Relaxed structures: P63/mmc La(0001) on P63/mmc Ru(0001)

7 cells of La(0001) on 13 of Ru(0001), with [1-540] along [7-5-20]; the film is strained by −1.9% and −1.9% in the plane and +2.7% along its normal. The learned potential PET-MAD placed the film on the substrate, for up to three pairs of terminations. DFT then relaxed up to 6 Å on each side of the interface, with the rest of the substrate held and the rest of the film rigid, and the same atoms of each slab alone.

The interface (La28Ru78), relaxed in r2SCAN+rVV10:
106
Lattice="-2.6992 9.3502 0 -6.7479 -7.0126 0 0 0 35.84" pbc="T T F"
Ru -6.747 -5.455 7.038
Ru -5.397 -3.118 7.038
Ru -6.747 -0.78 7.038
Ru -4.048 -0.78 7.038
Ru -1.349 -0.78 7.038
Ru -8.097 1.557 7.038
Ru -5.397 1.557 7.038
Ru -2.698 1.557 7.038
Ru -6.747 3.895 7.038
Ru -4.048 3.895 7.038
Ru -1.349 3.895 7.038
Ru -5.397 6.232 7.038
Ru -2.698 6.232 7.038
Ru -6.748 -3.896 9.09
Ru -4.049 -3.896 9.09
Ru -8.097 -1.558 9.09
Ru -5.398 -1.558 9.09
Ru -2.699 -1.558 9.09
Ru -6.748 0.78 9.09
Ru -4.049 0.78 9.09
Ru -1.349 0.78 9.09
Ru -8.097 3.117 9.09
Ru -5.398 3.117 9.09
Ru -2.699 3.117 9.09
Ru -4.049 5.455 9.09
Ru -2.699 7.792 9.09
Ru -6.749 -5.455 11.242
Ru -5.399 -3.118 11.242
Ru -6.749 -0.78 11.242
Ru -4.049 -0.78 11.242
Ru -1.35 -0.78 11.242
Ru -8.098 1.557 11.242
Ru -5.399 1.557 11.242
Ru -2.7 1.557 11.242
Ru -6.749 3.895 11.242
Ru -4.049 3.895 11.242
Ru -1.35 3.895 11.242
Ru -5.399 6.232 11.242
Ru -2.7 6.232 11.242
Ru -6.75 -3.893 13.395
Ru -4.05 -3.891 13.392
Ru -8.106 -1.552 13.39
Ru -5.404 -1.557 13.379
Ru -2.687 -1.558 13.387
Ru -6.751 0.797 13.386
Ru -4.046 0.794 13.383
Ru -1.343 0.782 13.395
Ru -8.098 3.126 13.403
Ru -5.397 3.135 13.393
Ru -2.698 3.129 13.391
Ru -4.043 5.463 13.396
Ru -2.697 7.798 13.396
Ru -4.04 -0.787 15.443
Ru -6.747 -5.455 15.539
Ru -5.401 -3.139 15.491
Ru -6.763 -0.78 15.456
Ru -1.335 -0.787 15.506
Ru -8.11 1.556 15.522
Ru -5.405 1.57 15.473
Ru -2.688 1.565 15.486
Ru -6.744 3.89 15.522
Ru -4.047 3.897 15.508
Ru -1.352 3.897 15.507
Ru -5.393 6.222 15.491
Ru -2.703 6.232 15.516
Ru -5.387 -1.559 17.514
Ru -4.048 0.77 17.537
Ru -4.056 -3.87 17.626
Ru -6.753 -3.849 17.624
Ru -2.715 -1.564 17.576
Ru -8.057 -1.523 17.616
Ru -1.392 0.75 17.618
Ru -6.711 0.766 17.587
Ru -8.066 3.112 17.625
Ru -5.358 3.093 17.627
Ru -2.686 3.082 17.611
Ru -4.068 5.451 17.618
Ru -2.694 7.782 17.668
La -7.014 -5.412 20
La -2.41 4.679 20.046
La -5.519 -2.018 20.073
La -1.821 -1.701 20.095
La -7.647 0.985 20.09
La -3.931 1.325 20.095
La -6.084 4.295 20.104
La -5.193 -5.174 23.035
La -5.762 1.129 23.031
La -4.219 4.418 23.024
La -7.333 -2.23 23.07
La -3.652 -1.88 23.079
La -2.081 1.456 23.052
La -2.676 7.782 23.076
La -7.433 -3.972 26.177
La -3.77 -3.638 26.177
La -5.891 -0.633 26.177
La -2.228 -0.299 26.177
La -8.012 2.373 26.177
La -4.349 2.707 26.177
La -2.806 6.046 26.177
La -5.505 -4.859 29.035
La -7.626 -1.853 29.035
La -3.963 -1.519 29.035
La -6.084 1.486 29.035
La -2.421 1.82 29.035
La -4.542 4.825 29.035
La -2.999 8.165 29.035

The strained slab of P63/mmc La(0001) alone (La28), relaxed in r2SCAN+rVV10:
28
Lattice="-2.6992 9.3502 0 -6.7479 -7.0126 0 0 0 22.4" pbc="T T F"
La -2.957 7.852 7.043
La -5.423 -5.165 7.106
La -7.542 -2.18 7.124
La -3.898 -1.883 7.057
La -6.013 1.196 7.055
La -2.355 1.493 7.096
La -4.452 4.513 7.109
La -7.887 0.13 9.92
La -4.255 0.443 9.898
La -0.57 0.767 9.936
La -4.798 6.829 9.944
La -5.765 -2.873 9.958
La -6.336 3.464 9.958
La -2.666 3.794 9.954
La -7.346 -4.142 13.016
La -3.683 -3.808 13.016
La -5.804 -0.803 13.016
La -2.14 -0.469 13.016
La -7.924 2.202 13.016
La -4.261 2.536 13.016
La -2.719 5.876 13.016
La -5.418 -5.029 15.873
La -7.539 -2.023 15.873
La -3.876 -1.689 15.873
La -5.996 1.316 15.873
La -2.333 1.65 15.873
La -4.454 4.655 15.873
La -2.912 7.995 15.873
